Relaxed surfaces of NaN4Ga4H (P3m1)

Miller indices refer to the conventional cell with roughly a = 3.2 Å, c = 26.3 Å. A slab's termination, or an adsorbate's site, needn't be the most stable one. Unless it was free, the lattice is the bulk crystal's, which may come from another functional.

A (0001) slab (16 Ga, 4 H, 16 N and 4 Na atoms), relaxed in r2SCAN with the first 28 atoms held:
40
Lattice="3.1897 0 0 0 5.5247 0 0 0 41.1245" pbc="T T F"
N 1.595 0.921 11.687
N 0 3.683 11.687
Ga 0 1.842 12.277
Ga 1.595 4.604 12.277
N 0 1.842 14.265
N 1.595 4.604 14.265
Ga 1.595 0.921 14.866
Ga 0 3.683 14.866
H 1.595 0.921 16.509
H 0 3.683 16.509
Na 0 0 17.98
Na 1.595 2.762 17.98
N 0 1.842 19.598
N 1.595 4.604 19.598
Ga 1.595 0.921 20.272
Ga 0 3.683 20.272
N 1.595 0.921 22.257
N 0 3.683 22.257
Ga 0 1.842 22.848
Ga 1.595 4.604 22.848
N 0 1.842 24.836
N 1.595 4.604 24.836
Ga 1.595 0.921 25.43
Ga 0 3.683 25.43
N 1.595 0.921 27.418
N 0 3.683 27.418
Ga 0 1.842 28.012
Ga 1.595 4.604 28.012
Na 0 0.039 7.557
N 1.595 4.628 9.038
N 0 1.817 9.088
Ga 0 3.653 9.641
Ga 1.595 0.951 9.726
N 0 1.838 30.001
N 1.595 4.607 30.006
Ga 1.595 0.92 30.632
Ga 0 3.683 30.573
H 0 3.686 32.241
H 1.595 0.915 32.26
Na 1.595 2.781 33.337

A (11-20) slab (56 Ga, 14 H, 56 N and 14 Na atoms), relaxed in r2SCAN:
140
Lattice="5.5247 0 0 0 26.3045 0 0 0 24.389" pbc="T T F"
H 4.223 8.581 6.607
H 4.206 24.368 6.648
Na 0.11 0.333 6.848
Na 0.111 10.851 6.877
N 1.839 1.584 7.433
N 3.668 4.309 7.405
N 1.851 6.878 7.439
N 1.837 12.114 7.44
N 3.671 14.832 7.396
N 1.817 17.428 7.398
N 3.678 20.026 7.406
N 1.863 22.606 7.442
Ga 3.607 7.429 7.473
Ga 3.609 23.183 7.481
Ga 2.003 15.589 7.624
Ga 3.488 18.182 7.619
Ga 3.418 2.471 7.674
Ga 1.982 5.033 7.66
Ga 3.414 13.004 7.676
Ga 1.998 20.761 7.652
Na 2.759 -0.002 8.906
Na 2.757 10.549 8.928
Ga 4.598 15.443 8.95
N 4.59 1.627 8.962
Ga 0.902 2.277 8.958
N 0.886 4.281 9.011
Ga 4.596 4.888 8.98
N 4.606 6.886 8.999
Ga 0.915 7.518 8.977
H 0.903 9.14 8.984
N 4.593 12.179 8.968
Ga 0.903 12.836 8.952
N 0.897 14.849 8.992
N 4.59 17.439 8.99
Ga 0.893 18.03 8.959
N 0.895 20.017 9.006
Ga 4.6 20.624 8.976
N 4.613 22.618 8.996
Ga 0.922 23.253 8.974
H 0.913 24.874 8.978
Na 5.523 0.012 10.531
Na 0.002 10.578 10.538
N 1.819 1.634 10.602
Ga 3.654 2.297 10.615
N 3.666 4.292 10.599
Ga 1.821 4.886 10.622
N 1.813 6.872 10.603
Ga 3.653 7.467 10.607
H 3.656 9.11 10.575
N 1.823 12.207 10.602
Ga 3.66 12.863 10.613
N 3.678 14.86 10.591
Ga 1.828 15.44 10.61
N 1.816 17.441 10.594
Ga 3.659 18.033 10.613
N 3.671 20.03 10.598
Ga 1.827 20.628 10.622
N 1.818 22.611 10.604
Ga 3.659 23.204 10.605
H 3.661 24.845 10.566
Na 2.741 0.001 12.194
N 4.589 1.617 12.194
Ga 0.907 2.291 12.194
N 0.892 4.283 12.194
Ga 4.58 4.881 12.194
N 4.583 6.87 12.194
Ga 0.9 7.483 12.194
H 0.886 9.121 12.194
Na 2.744 10.572 12.194
N 4.594 12.19 12.194
Ga 0.912 12.861 12.194
N 0.902 14.857 12.194
Ga 4.585 15.438 12.194
N 4.587 17.436 12.194
Ga 0.905 18.024 12.194
N 0.898 20.017 12.194
Ga 4.585 20.621 12.194
N 4.589 22.609 12.194
Ga 0.905 23.223 12.194
H 0.889 24.86 12.194
N 1.819 1.634 13.787
Ga 3.654 2.297 13.774
N 3.666 4.292 13.79
Ga 1.821 4.886 13.767
N 1.813 6.872 13.786
Ga 3.653 7.467 13.782
H 3.656 9.11 13.814
N 1.823 12.207 13.787
Ga 3.66 12.863 13.776
N 3.678 14.86 13.798
Ga 1.828 15.44 13.779
N 1.816 17.441 13.795
Ga 3.659 18.033 13.776
N 3.671 20.03 13.79
Ga 1.827 20.628 13.767
N 1.818 22.611 13.785
Ga 3.659 23.204 13.784
H 3.661 24.845 13.823
Na 5.523 0.012 13.858
Na 0.002 10.578 13.851
N 4.59 1.627 15.427
Ga 0.902 2.277 15.431
N 0.886 4.281 15.378
Ga 4.596 4.888 15.409
N 4.606 6.886 15.39
Ga 0.915 7.518 15.412
H 0.903 9.14 15.405
N 4.593 12.179 15.421
Ga 0.903 12.836 15.437
N 0.897 14.849 15.397
Ga 4.598 15.443 15.439
N 4.59 17.439 15.399
Ga 0.893 18.03 15.43
N 0.895 20.017 15.383
Ga 4.6 20.624 15.413
N 4.613 22.618 15.393
Ga 0.922 23.253 15.415
H 0.913 24.874 15.411
Na 2.759 -0.002 15.483
Na 2.757 10.549 15.461
Ga 3.418 2.471 16.715
Ga 1.982 5.033 16.729
Ga 3.414 13.004 16.713
Ga 1.998 20.761 16.737
Ga 2.003 15.589 16.765
Ga 3.488 18.182 16.77
N 1.851 6.878 16.95
Ga 3.607 7.429 16.916
N 1.837 12.114 16.949
N 1.863 22.606 16.947
Ga 3.609 23.183 16.908
N 1.839 1.584 16.956
N 3.668 4.309 16.984
N 3.671 14.832 16.993
N 1.817 17.428 16.991
N 3.678 20.026 16.983
Na 0.11 0.333 17.541
Na 0.111 10.851 17.512
H 4.206 24.368 17.741
H 4.223 8.581 17.782

A (0001) slab (8 Ga, 2 H, 8 N and 2 Na atoms), relaxed in r2SCAN with the first 14 atoms held:
20
Lattice="3.1897 0 0 -1.5948 2.7623 0 0 0 39.6539" pbc="T T F"
N 1.595 0.921 11.687
Ga 0 1.842 12.277
N 0 1.842 14.265
Ga 1.595 0.921 14.866
H 1.595 0.921 16.509
Na 0 0 17.98
N 0 1.842 19.598
Ga 1.595 0.921 20.272
N 1.595 0.921 22.257
Ga 0 1.842 22.848
N 0 1.842 24.836
Ga 1.595 0.921 25.43
N 1.595 0.921 27.418
Ga 0 1.842 28.012
Na 0 0 7.414
N 0 1.842 9.023
Ga 1.595 0.921 9.71
N 0 1.842 29.946
Ga 1.595 0.921 30.689
H 1.595 0.921 32.232

A (10-10) slab (32 Ga, 8 H, 32 N and 8 Na atoms), relaxed in r2SCAN with the first 28 atoms held:
80
Lattice="3.1897 0 0 0 26.3045 0 0 0 24.9485" pbc="T T F"
N 0 1.635 11.093
Ga 0 4.884 11.093
N 0 6.872 11.093
N 0 12.205 11.093
Ga 0 15.455 11.093
N 0 17.443 11.093
Ga 0 20.619 11.093
N 0 22.606 11.093
Ga 1.595 2.309 12.014
N 1.595 4.294 12.014
Ga 1.595 7.473 12.014
H 1.595 9.116 12.014
Ga 1.595 12.879 12.014
N 1.595 14.864 12.014
Ga 1.595 18.037 12.014
N 1.595 20.025 12.014
Ga 1.595 23.208 12.014
H 1.595 24.851 12.014
Na 0 0.017 12.935
Na 0 10.587 12.935
N 1.595 1.635 13.855
Ga 1.595 4.884 13.855
N 1.595 6.872 13.855
N 1.595 12.205 13.855
Ga 1.595 15.455 13.855
N 1.595 17.443 13.855
Ga 1.595 20.619 13.855
N 1.595 22.606 13.855
Na 0 0.66 7.011
Na 0 11.173 7.045
N 1.595 1.614 8.316
N 1.595 12.182 8.315
N 1.595 6.859 8.366
N 1.595 17.391 8.352
N 1.595 22.617 8.378
Ga 1.595 5.055 8.616
Ga 1.595 15.573 8.591
Ga 1.595 20.82 8.609
Ga 0 7.519 9.145
Ga 0 18.002 9.137
Ga 0 2.242 9.167
N 0 4.243 9.235
H 0 9.137 9.212
Ga 0 12.788 9.179
N 0 14.803 9.237
N 0 19.98 9.214
Ga 0 23.279 9.155
H 0 24.886 9.241
Na 1.595 10.534 10.065
Na 1.595 26.294 10.054
Ga 0 2.309 14.688
N 0 4.257 14.723
Ga 0 12.911 14.707
Ga 0 18.019 14.712
N 0 19.978 14.717
Ga 0 7.475 14.798
N 0 14.907 14.791
Ga 0 23.196 14.815
H 0 9.118 14.875
H 0 24.848 14.924
Na 1.595 0.017 15.918
Na 1.595 10.556 15.869
Ga 0 4.867 16.517
Ga 0 20.565 16.516
N 0 12.219 16.639
N 0 1.75 16.699
N 0 6.841 16.66
Ga 0 15.474 16.712
N 0 17.513 16.69
N 0 22.54 16.668
Ga 1.595 13.089 17.219
Ga 1.595 2.601 17.29
Ga 1.595 18.287 17.328
N 1.595 4.47 17.497
N 1.595 14.907 17.524
N 1.595 20.164 17.497
Ga 1.595 6.734 17.745
Ga 1.595 22.418 17.757
H 1.595 7.193 19.212
H 1.595 22.884 19.221

A (01-12) slab (32 Ga, 8 H, 32 N and 8 Na atoms), relaxed in r2SCAN with the first 33 atoms held:
80
Lattice="3.1897 0 0 0 26.8784 0 0 0 25.8305" pbc="T T F"
Ga 1.595 23.659 10.891
Ga 1.595 4.969 11.053
H 0 9.3 11.084
Na 0 0.017 11.152
N 0 17.827 11.175
Ga 0 7.692 11.422
N 1.595 20.544 11.545
Ga 0 15.882 11.583
N 1.595 1.79 11.72
Na 1.595 10.929 11.683
Ga 1.595 18.599 11.954
N 0 4.581 12.075
N 0 12.702 12.251
Ga 0 2.639 12.483
N 1.595 15.493 12.606
N 1.595 23.449 12.817
Ga 1.595 13.551 13.014
Ga 1.595 21.504 13.225
N 0 7.482 13.347
H 0 25.834 13.256
Ga 0 24.227 13.594
Ga 0 5.537 13.756
H 1.595 9.868 13.787
Na 1.595 0.584 13.855
N 1.595 18.395 13.878
Ga 1.595 8.26 14.125
N 0 21.112 14.248
Ga 1.595 16.45 14.287
N 0 2.358 14.424
Na 0 11.497 14.386
Ga 0 19.166 14.657
N 1.595 5.149 14.778
N 1.595 13.269 14.955
N 1.595 22.397 7.509
H 0 24.816 7.909
N 0 6.391 8.052
Ga 1.595 20.682 8.07
Ga 0 23.217 8.094
Na 1.595 26.549 8.079
H 1.595 8.814 8.439
N 1.595 17.245 8.521
Ga 0 4.669 8.608
Ga 1.595 7.208 8.643
Na 0 10.526 8.639
N 0 19.965 8.828
N 0 1.145 9.056
Ga 1.595 15.525 9.118
Ga 0 18.024 9.144
N 1.595 3.953 9.359
N 1.595 12.056 9.58
Ga 1.595 1.975 9.686
N 0 14.855 9.891
N 0 22.894 10.149
Ga 0 12.869 10.225
Ga 0 20.999 10.539
N 1.595 6.902 10.697
H 1.595 25.264 10.657
Ga 1.595 3.212 15.116
N 0 16.09 15.33
N 0 24.027 15.572
Ga 0 14.14 15.65
Ga 0 22.065 15.89
N 1.595 8.116 16.09
Ga 1.595 6.152 16.368
Ga 1.595 24.263 16.599
N 0 19.043 16.679
N 1.595 21.826 16.916
Na 0 1.345 16.986
Ga 0 8.231 17.149
Ga 0 17.07 17.089
Ga 1.595 19.97 17.115
N 1.595 3.194 17.234
N 0 6.044 17.439
Na 1.595 12.107 17.417
Ga 0 4.153 17.641
N 0 13.827 17.7
N 1.595 16.652 18
H 1.595 25.009 17.953
Ga 1.595 14.826 18.079
H 0 9.24 18.353
